Relaxed surfaces of Mg2CdZnS4 (I-42m)

Miller indices refer to the conventional cell with roughly a = 5.7 Å, c = 11.3 Å. A slab's termination, or an adsorbate's site, needn't be the most stable one. Unless it was free, the lattice is the bulk crystal's, which may come from another functional.

A (110) slab (3 Cd, 6 Mg, 12 S and 3 Zn atoms), relaxed in r2SCAN with the first 8 atoms held:
24
Lattice="6.8796 0 0 -2.2076 6.5158 0 0 0 24.5242" pbc="T T F"
Zn 0 0 11.199
S 2.234 0.714 11.199
Cd 2.336 3.258 11.199
S 4.712 4.171 11.199
S 5.742 0.815 13.081
Mg 3.44 0 13.203
Mg -1.104 3.258 13.203
S 1.199 4.073 13.325
S 2.419 0.89 7.096
S 4.606 3.939 7.096
Cd -1.936 6.321 7.585
Zn 2.619 3.055 7.657
Mg 3.424 0.026 9.132
Mg 5.746 3.265 9.132
S 1.171 4.094 9.082
S 5.71 0.839 9.353
S 2.364 0.918 15.203
S 4.561 3.983 15.203
Cd 6.857 0.017 15.265
Zn 2.305 3.28 15.282
Mg -0.849 3.047 16.866
Mg 1.514 6.342 16.866
S 1.281 4.015 17.224
S 5.806 0.77 17.434

A (102) slab (6 Cd, 12 Mg, 24 S and 6 Zn atoms), relaxed in r2SCAN:
48
Lattice="5.6694 0 0 0 15.9247 0 0 0 24.4556" pbc="T T F"
S 1.481 2.07 7.101
S 1.306 6.055 7.056
S 1.368 9.875 7.208
S 1.543 13.848 7.174
Mg 0.237 4.014 7.615
Mg 0.251 11.917 7.639
Zn 0.323 7.96 7.722
Cd 0.308 15.915 7.662
Cd 2.748 5.966 9.118
Zn 2.746 13.9 9.146
Mg 2.759 1.968 9.155
S 4.281 7.993 9.242
Mg 2.787 9.927 9.164
S 4.109 11.982 9.214
S 4.235 3.908 9.332
S 4.086 15.835 9.31
S 1.256 1.989 11.126
S 1.425 13.946 11.132
S 1.273 5.855 11.241
Zn 5.6 3.93 11.265
Mg 5.611 7.91 11.302
S 1.456 9.84 11.257
Cd 5.598 11.884 11.299
Mg 5.574 15.866 11.275
Cd 2.763 1.912 13.156
S 4.291 3.956 13.198
Mg 2.776 5.885 13.153
S 4.108 7.94 13.215
Zn 2.765 9.865 13.19
Mg 2.739 13.854 13.181
S 4.09 11.807 13.33
S 4.259 15.774 13.323
S 1.4 9.887 15.124
S 1.251 13.885 15.145
S 1.275 1.814 15.242
S 1.447 5.802 15.213
Mg 5.622 3.869 15.291
Cd 5.583 7.83 15.337
Mg 5.594 11.827 15.301
Zn 5.58 15.821 15.31
Zn 3.158 5.835 16.734
Mg 3.085 1.878 16.816
Mg 3.072 9.782 16.841
Cd 3.143 13.805 16.794
S 4.203 3.921 17.248
S 4.378 15.872 17.282
S 4.141 7.74 17.4
S 4.316 11.726 17.354

A (103) slab (8 Cd, 16 Mg, 32 S and 8 Zn atoms), relaxed in r2SCAN with the first 22 atoms held:
64
Lattice="10.5646 0 0 3.0424 10.9229 0 0 0 26.8378" pbc="T T F"
S 2.311 3.86 11.424
S 3.832 9.321 11.424
Zn 4.48 4.637 11.862
Zn 6.001 10.099 11.862
S 5.935 2.851 12.3
S 7.456 8.312 12.3
Mg 8.241 3.59 12.64
Mg 9.762 9.051 12.64
S 9.648 1.637 13.076
S 11.169 7.098 13.076
Cd 1.438 2.542 13.419
Cd 2.959 8.004 13.419
S 2.985 0.55 13.762
S 4.506 6.012 13.762
Mg 5.199 1.495 14.198
Mg 6.72 6.956 14.198
S 8.312 5.131 14.538
S 9.833 10.592 14.538
Zn 8.96 0.447 14.976
Zn 10.481 5.908 14.976
S 1.371 4.122 15.414
S 2.892 9.583 15.414
Cd 1.604 0.681 7.363
S 2.801 2.909 7.376
S 4.698 9.17 7.394
S 6.8 2.503 8.178
S 8.442 7.87 8.249
Mg 4.847 3.88 8.257
Mg 6.805 9.518 8.426
S 10.389 1.541 9.146
S 12.054 6.983 9.066
Zn 8.714 3.105 9.154
Zn 10.388 8.443 9.197
Mg 3.682 7.93 9.351
Mg 2.075 2.395 9.609
S 5.044 5.798 9.823
S 3.615 0.42 10.01
Cd 7.425 6.672 10.244
Cd 6.005 1.285 10.25
S 9.076 4.762 10.668
S 10.571 10.213 10.657
Mg 11.358 5.739 11.002
Mg 9.769 0.193 11.082
Mg 5.186 10.271 15.739
Mg 3.633 4.976 15.85
S 5.062 2.955 16.162
S 6.657 8.352 16.181
Cd 7.418 3.852 16.592
Cd 9.033 9.155 16.593
S 8.991 1.852 16.825
S 10.637 7.196 17.022
Mg 11.318 2.746 17.209
Mg 2.346 8.313 17.505
Zn 4.429 1.336 17.621
S 2.213 0.845 17.655
Zn 5.972 6.757 17.698
S 3.774 6.387 17.796
Mg 7.963 0.357 18.42
S 7.392 5.297 18.649
Mg 9.765 5.465 18.579
S 8.745 10.721 18.599
Cd 0.303 1.058 19.489
S 11.02 3.573 19.45
S 12.632 9.906 19.457
